Relaxed structures from a DFT study of interstitial Cl in a stack of amorphous SiO2 between Mo(110) electrodes with 1.8 more O per nm²

They can include metastable forms and reference structures, such as a clean host or a free molecule. Learned potentials proposed many of the starting structures, and made any amorphous part.

A periodic cell (ClMo80O88Si42), relaxed in r2SCAN:
211
Lattice="10.3305 0 0 -0.961 10.8722 0 0.6395 -0.0669 28.3016" pbc="T T T"
Mo 0.226 2.483 0.017
Mo 7.984 3.077 0.038
Mo 5.278 3.769 0.036
Mo 2.757 4.284 0.023
Mo 5.059 6.418 0.011
Mo 2.408 7.184 0.041
Mo -0.291 7.74 0.011
Mo -0.462 10.738 0.049
Mo 8.161 0.42 0.059
Mo 2.939 1.708 0.085
Mo 7.316 8.507 0.091
Mo 2.063 9.815 0.074
Mo 7.68 5.794 0.151
Mo 3.402 10.854 2.148
Mo 9.345 1.37 2.205
Mo 6.708 2.068 2.201
Mo 4.12 2.717 2.229
Mo 1.428 3.422 2.21
Mo 9.12 4.085 2.231
Mo 6.484 4.773 2.203
Mo 3.84 5.454 2.171
Mo 1.18 6.131 2.226
Mo 8.889 6.8 2.203
Mo 6.195 7.507 2.177
Mo 3.599 8.16 2.202
Mo 0.952 8.871 2.175
Mo 8.648 9.519 2.168
Mo 5.988 10.244 2.182
Mo 1.665 0.721 2.26
Mo 8.158 0.362 4.426
Mo 5.522 1.03 4.443
Mo 2.869 1.696 4.436
Mo 7.925 3.071 4.434
Mo 2.635 4.422 4.441
Mo 7.671 5.785 4.436
Mo 5.027 6.462 4.422
Mo 2.396 7.149 4.422
Mo -0.255 7.833 4.429
Mo 7.439 8.513 4.412
Mo 4.797 9.183 4.407
Mo 2.153 9.866 4.431
Mo -0.492 10.559 4.429
Mo 0.217 2.415 4.457
Mo 5.272 3.742 4.453
Mo -0.006 5.122 4.463
Mo 4.33 0.012 6.618
Mo 6.234 7.497 6.595
Mo 0.964 8.862 6.626
Mo 1.633 0.713 6.678
Mo 9.352 1.369 6.678
Mo 6.686 2.055 6.708
Mo 4.051 2.721 6.726
Mo 1.415 3.405 6.671
Mo 9.087 4.107 6.713
Mo 6.467 4.751 6.654
Mo 3.801 5.442 6.67
Mo 1.173 6.128 6.697
Mo 8.859 6.836 6.674
Mo 3.594 8.146 6.651
Mo 8.644 9.539 6.694
Mo 6.014 10.176 6.657
Mo 5.067 6.467 8.711
Mo 2.135 9.881 8.737
Mo 8.186 0.507 8.848
Mo 5.592 0.904 8.807
Mo 2.915 1.647 8.814
Mo -0.053 5.12 8.808
Mo 7.601 5.929 8.804
Mo 4.778 9.235 8.771
Mo 0.174 2.507 8.891
Mo 7.888 3.026 8.86
Mo 2.511 4.422 8.918
Mo 2.424 7.259 8.915
Mo -0.274 7.879 8.85
Mo 7.348 8.487 8.94
Mo -0.443 10.413 8.888
Mo 5.179 3.909 9.047
O 1.784 2.822 10.023
O 9.301 6.261 10.324
O 9.822 0.734 10.37
O 6.862 3.909 10.474
O 4.062 7.018 10.483
Cl 4.571 1.949 10.781
Si 1.159 8.749 10.83
Si 4.286 5.428 10.936
O 7.08 8.577 10.863
O 2.755 5.01 11.392
Si 9.755 6.503 11.909
O 0.677 7.562 11.859
O 1.707 9.853 11.91
Si 9.781 0.737 12.014
Si 6.69 4.313 12.048
O 5.373 5.243 12.192
O 0.281 5.166 12.414
Si 7.613 8.705 12.372
O 9.021 2.094 12.485
O 8.229 4.81 12.494
O 8.25 10.201 12.545
O 0.908 0.875 12.639
Si 1.821 4.731 12.68
O 8.616 7.437 12.661
O 4.024 9.914 13.029
O 2.005 3.184 13.103
O 6.81 3.127 13.194
Si 8.454 3.349 13.33
Si 2.436 10.113 13.315
O 6.397 8.688 13.447
Si 1.774 1.701 13.702
O 3.087 0.76 13.864
O 2.394 5.62 13.885
Si 5.135 9.429 14.109
O 1.996 9.045 14.477
O 9.267 3.549 14.708
O 5.536 10.796 14.887
O 1 1.933 15.124
O 4.424 8.378 15.116
O 5.469 2.428 15.44
Si 2.44 5.351 15.472
Si 2.894 8.347 15.649
Si 0.149 3.171 15.769
O 3.834 4.58 15.773
Si 6.314 1.118 15.931
O 1.148 4.455 15.948
O 2.416 6.854 16.077
O 7.805 1.567 16.34
Si 4.993 3.656 16.392
O 6.342 4.486 16.825
O 2.807 9.255 16.979
O 9.852 2.718 17.214
O 5.582 0.642 17.297
O 5.269 6.811 17.37
Si 8.737 1.588 17.652
O 4.366 3.002 17.737
O 0.377 9.786 17.748
O 9.411 0.143 17.87
Si 6.436 5.728 17.86
O 7.981 6.195 18.087
Si 1.928 10.018 18.077
O 3.16 0.738 18.176
Si 4.575 1.494 18.255
Si 9.419 10.035 18.684
Si 4.493 6.65 18.825
O 2.929 6.197 18.905
O 8.734 8.587 18.899
O 7.848 1.81 19.016
O 0.215 6.62 19.086
Si 8.949 7.003 19.146
O 5.61 5.507 19.293
O 2.295 9.441 19.52
O 4.714 8.042 19.573
O 5.267 1.537 19.713
Si 1.613 6.29 19.891
Si 6.794 1.128 20.076
O 5.882 10.373 20.118
O -0.462 10.726 20.09
O 8.402 6.68 20.629
O 1.407 4.896 20.687
Si 5.226 9.025 20.732
O 1.984 7.392 21.021
Si 2.355 8.969 21.048
O 7.097 1.664 21.561
O 6.395 8.283 21.557
O 3.86 9.285 21.605
Si -0.172 10.528 21.68
Si 7.421 7.054 21.843
O 1.205 9.706 21.899
Si 1.269 4.353 22.199
O 8.82 9.782 22.221
O 10.277 3.41 22.33
O 6.574 5.761 22.252
O 1.01 1.022 22.512
O 2.522 3.373 22.604
Si 7.411 1.556 23.126
O 8.29 7.462 23.149
O 4.892 4.189 23.24
Si 10.356 2.067 23.257
O 1.24 5.586 23.257
O 8.971 1.244 23.372
Si 5.776 5.476 23.61
Si 8.441 9.004 23.59
O 7.229 3.003 23.787
Si 3.558 3.529 23.833
O 6.486 0.479 23.902
O 4.836 6.697 24.053
O 7.104 9.398 24.425
O 9.762 9.223 24.51
O 3.97 2.239 24.725
O 0.467 2.558 24.743
O 4.385 9.104 24.728
Si 1.752 5.652 24.817
O 2.939 4.557 24.913
O 6.781 5.225 24.881
Si 5.689 10.076 24.896
O 2.443 7.137 25.047
Si 4.034 7.572 25.143
Si 7.218 3.71 25.219
O 0.442 5.087 25.666
O 8.637 3.547 25.992
O 6.057 3.022 26.145
Si 10.358 3.472 26.055
Si 9.84 9.262 26.099
Si 4.47 2.352 26.303
O 5.727 10.465 26.479
O 4.585 7.393 26.697
O 9.228 7.886 26.738
O 9.058 10.538 26.745
O 0.991 9.369 26.816
O 2.413 5.556 27.214
Mo 5.453 9.072 28.141
Mo 6.132 0.846 28.237
Mo 0.714 5.12 28.278

A periodic cell (ClMo80O88Si42), relaxed in r2SCAN:
211
Lattice="10.3305 0 0 -0.961 10.8722 0 0.6395 -0.0669 28.3016" pbc="T T T"
Mo 0.234 2.503 0.021
Mo 7.996 3.089 0.04
Mo 5.283 3.789 0.037
Mo 2.761 4.287 0.012
Mo 5.063 6.42 0.008
Mo 2.41 7.194 0.045
Mo -0.292 7.762 0.003
Mo 8.182 0.43 0.051
Mo 2.954 1.712 0.096
Mo 7.316 8.521 0.11
Mo 2.072 9.828 0.072
Mo -0.453 10.74 0.065
Mo 7.687 5.803 0.15
Mo 3.414 10.864 2.15
Mo 9.354 1.384 2.212
Mo 6.723 2.081 2.197
Mo 4.134 2.736 2.224
Mo 1.44 3.438 2.21
Mo 9.132 4.099 2.236
Mo 6.497 4.792 2.201
Mo 3.851 5.475 2.173
Mo 1.187 6.149 2.221
Mo 8.902 6.817 2.208
Mo 6.205 7.522 2.181
Mo 3.61 8.172 2.204
Mo 0.963 8.886 2.18
Mo 8.662 9.537 2.176
Mo 5.997 10.26 2.185
Mo 1.674 0.74 2.262
Mo 8.174 0.382 4.427
Mo 5.54 1.04 4.433
Mo 2.885 1.71 4.431
Mo 7.937 3.088 4.431
Mo 2.641 4.445 4.43
Mo 7.687 5.807 4.434
Mo 5.034 6.475 4.425
Mo 2.406 7.17 4.427
Mo -0.24 7.847 4.436
Mo 7.444 8.533 4.419
Mo 4.813 9.197 4.411
Mo 2.162 9.881 4.43
Mo -0.482 10.568 4.427
Mo 0.224 2.431 4.471
Mo 5.293 3.758 4.451
Mo 0.006 5.137 4.468
Mo 4.353 0.024 6.613
Mo 6.484 4.769 6.647
Mo 6.255 7.52 6.608
Mo 0.98 8.878 6.635
Mo 1.656 0.735 6.675
Mo 9.379 1.4 6.686
Mo 6.726 2.067 6.708
Mo 4.061 2.764 6.67
Mo 1.443 3.434 6.665
Mo 9.121 4.12 6.703
Mo 3.821 5.483 6.66
Mo 1.197 6.132 6.716
Mo 8.879 6.852 6.67
Mo 3.604 8.15 6.657
Mo 8.651 9.569 6.702
Mo 6.011 10.2 6.669
Mo 5.442 1.078 8.736
Mo 5.131 6.483 8.738
Mo 2.151 9.885 8.734
Mo 2.912 1.638 8.767
Mo -0.039 5.081 8.824
Mo 7.685 5.917 8.777
Mo -0.25 7.882 8.847
Mo 4.865 9.263 8.78
Mo 8.246 0.435 8.908
Mo 0.133 2.483 8.921
Mo 7.827 3.097 8.884
Mo 5.223 3.905 8.936
Mo 2.576 4.35 8.943
Mo 2.488 7.276 8.925
Mo -0.445 10.412 8.908
Mo 7.375 8.523 8.964
O 1.807 2.742 10.025
O 9.347 6.275 10.324
O 9.855 0.718 10.415
O 4.079 6.944 10.518
O 6.523 3.298 10.583
Cl 6.47 0.047 10.705
Si 1.201 8.791 10.819
Si 4.271 5.339 10.914
O 7.181 8.361 10.886
O 2.712 4.96 11.359
Si 9.824 6.525 11.896
O 0.71 7.603 11.853
O 1.747 9.876 11.918
Si 9.786 0.619 12.059
Si 6.561 3.993 12.056
O 5.307 5.02 12.177
O 8.134 4.5 12.328
O 0.263 5.167 12.426
Si 7.645 8.566 12.406
O 8.339 10.035 12.528
O 8.922 1.871 12.592
O 0.902 0.813 12.69
Si 1.801 4.693 12.671
O 8.646 7.298 12.738
O 1.958 3.143 13.088
O 4.03 9.888 13.086
O 6.727 2.957 13.338
Si 8.373 3.186 13.348
Si 2.444 10.104 13.343
O 6.403 8.635 13.454
Si 1.764 1.671 13.726
O 3.095 0.753 13.891
O 2.408 5.564 13.873
Si 5.144 9.37 14.143
O 1.985 9.023 14.486
O 9.24 3.493 14.679
O 5.537 10.719 14.958
O 0.997 1.912 15.147
O 4.414 8.305 15.121
O 5.395 2.35 15.502
Si 2.414 5.312 15.467
Si 2.88 8.306 15.65
Si 0.115 3.147 15.757
O 3.789 4.525 15.811
O 1.101 4.442 15.924
Si 6.286 1.065 15.973
O 2.385 6.817 16.066
O 7.773 1.555 16.351
Si 4.952 3.604 16.434
O 6.307 4.439 16.843
O 2.802 9.22 16.978
O 9.823 2.705 17.209
O 5.585 0.598 17.36
O 5.255 6.776 17.379
Si 8.717 1.57 17.654
O 0.368 9.764 17.738
O 4.347 2.967 17.796
O 9.4 0.126 17.86
Si 6.416 5.687 17.871
O 7.963 6.157 18.097
Si 1.919 9.979 18.078
O 3.155 0.695 18.209
Si 4.566 1.456 18.303
Si 9.407 10.013 18.671
Si 4.482 6.626 18.836
O 2.916 6.185 18.915
O 8.719 8.563 18.879
O 7.838 1.785 19.024
O 0.201 6.601 19.09
Si 8.933 6.981 19.144
O 5.593 5.479 19.308
O 2.274 9.377 19.513
O 4.717 8.02 19.579
O 5.259 1.503 19.761
Si 1.598 6.272 19.898
Si 6.796 1.102 20.095
O 5.885 10.347 20.141
O -0.476 10.7 20.08
O 8.393 6.678 20.633
O 1.391 4.874 20.689
Si 5.218 9.001 20.745
O 1.966 7.363 21.041
Si 2.338 8.94 21.051
O 7.127 1.648 21.57
O 6.378 8.258 21.582
O 3.844 9.263 21.604
Si -0.185 10.516 21.671
Si 7.423 7.042 21.857
O 1.192 9.693 21.893
Si 1.26 4.34 22.203
O 8.807 9.778 22.22
O 10.267 3.399 22.343
O 6.595 5.739 22.273
O 0.999 1.012 22.5
O 2.514 3.361 22.609
Si 7.419 1.546 23.137
O 4.886 4.183 23.234
O 8.3 7.457 23.156
Si 10.359 2.055 23.267
O 1.235 5.576 23.259
O 8.975 1.234 23.409
Si 5.777 5.461 23.62
Si 8.442 9.001 23.594
O 7.224 2.994 23.792
Si 3.555 3.523 23.833
O 6.484 0.469 23.901
O 4.842 6.689 24.056
O 7.105 9.389 24.432
O 9.765 9.234 24.509
O 3.974 2.237 24.728
O 0.486 2.552 24.747
O 4.386 9.097 24.726
Si 1.754 5.649 24.815
O 2.94 4.553 24.914
O 6.763 5.203 24.903
Si 5.689 10.068 24.895
O 2.447 7.133 25.043
Si 4.038 7.565 25.143
Si 7.221 3.692 25.229
O 0.447 5.085 25.671
O 8.646 3.538 25.991
Si 10.368 3.467 26.057
Si 9.844 9.298 26.098
O 6.073 2.985 26.162
Si 4.466 2.353 26.306
O 5.725 10.465 26.475
O 4.592 7.396 26.697
O 9.217 7.931 26.746
O 9.094 10.601 26.724
O 0.997 9.375 26.82
O 2.418 5.567 27.215
Mo 5.451 9.088 28.143
Mo 6.159 0.853 28.226
Mo 0.718 5.135 28.277

A periodic cell (ClMo80O88Si42), relaxed in r2SCAN:
211
Lattice="10.3305 0 0 -0.961 10.8722 0 0.6395 -0.0669 28.3016" pbc="T T T"
Mo 8.193 0.421 0.026
Mo 0.24 2.5 0.003
Mo 7.996 3.087 0.023
Mo 5.288 3.786 0.008
Mo 2.41 7.197 0.028
Mo 2.08 9.824 0.044
Mo -0.443 10.734 0.049
Mo 2.96 1.709 0.077
Mo 7.692 5.801 0.123
Mo 7.316 8.521 0.084
Mo 3.853 5.467 2.14
Mo 3.422 10.865 2.13
Mo 1.685 0.734 2.239
Mo 9.363 1.378 2.188
Mo 6.734 2.083 2.169
Mo 4.138 2.733 2.202
Mo 1.442 3.435 2.186
Mo 9.142 4.099 2.209
Mo 6.502 4.79 2.181
Mo 1.194 6.15 2.2
Mo 8.909 6.813 2.178
Mo 6.209 7.519 2.152
Mo 3.616 8.171 2.179
Mo 0.971 8.887 2.161
Mo 8.674 9.534 2.15
Mo 6.002 10.259 2.159
Mo 8.187 0.378 4.389
Mo 5.541 1.042 4.404
Mo 2.889 1.713 4.41
Mo 0.242 2.427 4.444
Mo 7.949 3.075 4.411
Mo 5.298 3.759 4.416
Mo 2.648 4.446 4.403
Mo 0.011 5.134 4.445
Mo 7.696 5.801 4.401
Mo 5.037 6.484 4.4
Mo 2.409 7.167 4.394
Mo -0.227 7.841 4.413
Mo 7.46 8.528 4.388
Mo 4.817 9.2 4.382
Mo 2.166 9.878 4.413
Mo -0.479 10.574 4.415
Mo 4.364 0.039 6.58
Mo 6.741 2.095 6.64
Mo 4.065 2.768 6.639
Mo 6.483 4.765 6.615
Mo 3.821 5.484 6.62
Mo 8.877 6.852 6.646
Mo 6.262 7.501 6.557
Mo 0.97 8.87 6.616
Mo 8.664 9.553 6.647
Mo 6.031 10.2 6.612
Mo 1.683 0.717 6.683
Mo 9.382 1.389 6.699
Mo 1.444 3.424 6.656
Mo 9.125 4.128 6.675
Mo 1.207 6.139 6.69
Mo 3.589 8.182 6.655
Mo 5.484 1.075 8.661
Mo 2.908 1.694 8.738
Mo 5.115 6.468 8.698
Mo 4.902 9.194 8.679
Mo 8.268 0.43 8.779
Mo -0.061 5.081 8.794
Mo 7.656 5.923 8.753
Mo -0.265 7.901 8.793
Mo 0.121 2.549 8.927
Mo 7.812 3.09 8.86
Mo 5.211 3.891 8.903
Mo 2.58 4.355 8.917
Mo 2.447 7.229 8.872
Mo 7.355 8.572 8.947
Mo 2.182 9.883 8.86
Mo -0.407 10.407 8.929
O 1.802 2.753 10.023
O 9.27 6.239 10.283
O 9.774 0.731 10.389
O 4.026 6.964 10.464
O 6.497 3.31 10.565
Cl 4.042 10.498 10.565
Si 4.228 5.366 10.883
O 7.139 8.511 10.872
Si 1.078 8.956 10.868
O 2.688 4.989 11.381
O 0.665 7.577 11.675
Si 9.765 6.528 11.839
Si 9.745 0.677 12.036
Si 6.531 4.037 12.022
O 5.285 5.073 12.131
O 1.547 9.823 12.168
O 8.106 4.537 12.304
O 0.23 5.206 12.423
Si 7.617 8.639 12.395
O 0.875 0.962 12.601
O 8.849 1.897 12.599
O 8.344 10.09 12.565
Si 1.773 4.751 12.692
O 8.614 7.352 12.677
O 1.962 3.217 13.167
O 3.918 9.903 13.228
O 6.673 3.022 13.322
Si 8.321 3.23 13.343
O 6.354 8.679 13.426
Si 2.336 10.104 13.523
Si 1.695 1.728 13.739
O 2.353 5.65 13.892
O 2.981 0.771 14
Si 5.109 9.371 14.186
O 9.167 3.554 14.684
O 1.947 9.046 14.703
O 5.55 10.711 14.984
O 0.867 1.93 15.128
O 4.42 8.288 15.175
O 5.422 2.347 15.502
Si 2.396 5.314 15.472
Si 10.374 3.191 15.757
O 3.766 4.491 15.759
Si 2.911 8.28 15.776
O 1.07 4.455 15.914
Si 6.305 1.064 15.99
O 2.41 6.784 16.147
O 7.799 1.531 16.36
Si 4.947 3.609 16.407
O 6.285 4.475 16.809
O 2.891 9.143 17.141
O 9.782 2.765 17.227
O 5.599 0.61 17.375
O 5.227 6.798 17.411
Si 8.735 1.574 17.667
O 4.352 2.985 17.78
O 0.425 9.706 17.798
O 9.494 0.167 17.863
Si 6.393 5.7 17.865
O 7.937 6.178 18.087
Si 1.966 9.983 18.146
O 3.158 0.713 18.158
Si 4.566 1.477 18.295
Si 9.444 10.012 18.688
O 2.897 6.165 18.934
Si 4.462 6.608 18.868
O 8.704 8.583 18.87
O 7.836 1.744 19.029
O 0.181 6.61 19.066
Si 8.916 6.997 19.129
O 5.58 5.453 19.301
O 2.332 9.529 19.629
O 4.682 7.976 19.656
O 5.248 1.526 19.759
Si 1.566 6.281 19.893
Si 6.776 1.086 20.096
O -0.444 10.683 20.105
O 5.821 10.331 20.152
O 8.388 6.69 20.621
O 1.344 4.894 20.696
Si 5.195 8.982 20.795
O 1.921 7.394 21.014
Si 2.337 8.956 21.12
O 7.133 1.631 21.564
O 6.393 8.271 21.605
O 3.845 9.216 21.699
Si -0.181 10.514 21.701
Si 7.431 7.046 21.857
O 1.182 9.683 21.974
Si 1.235 4.356 22.21
O 8.793 9.791 22.226
O 6.6 5.742 22.264
O 10.247 3.41 22.356
O 0.995 1.024 22.507
O 2.497 3.378 22.595
Si 7.418 1.543 23.132
O 4.872 4.196 23.206
O 8.316 7.452 23.153
Si 10.355 2.064 23.275
O 1.221 5.59 23.267
O 8.972 1.244 23.428
Si 5.77 5.464 23.604
Si 8.444 8.998 23.594
O 7.203 2.996 23.771
Si 3.545 3.533 23.813
O 6.486 0.463 23.892
O 4.841 6.699 24.037
O 7.109 9.379 24.436
O 9.776 9.235 24.494
O 3.97 2.246 24.703
O 0.499 2.561 24.749
O 4.388 9.103 24.731
Si 1.754 5.658 24.82
O 2.939 4.56 24.901
O 6.75 5.199 24.891
Si 5.694 10.068 24.891
O 2.45 7.142 25.036
Si 4.043 7.568 25.133
Si 7.214 3.689 25.21
O 0.446 5.094 25.68
O 8.645 3.535 25.961
O 6.074 2.971 26.144
Si 10.363 3.472 26.053
Si 9.859 9.303 26.082
Si 4.458 2.355 26.283
O 5.739 10.475 26.467
O 4.605 7.389 26.682
O 9.225 7.939 26.727
O 9.112 10.613 26.699
O 1.013 9.377 26.802
O 2.43 5.571 27.192
Mo 5.45 9.088 28.126
Mo 6.167 0.858 28.204
Mo 0.721 5.128 28.245
Mo 3.408 4.22 28.293
Mo 5.714 6.348 28.286
Mo 0.347 7.686 28.288
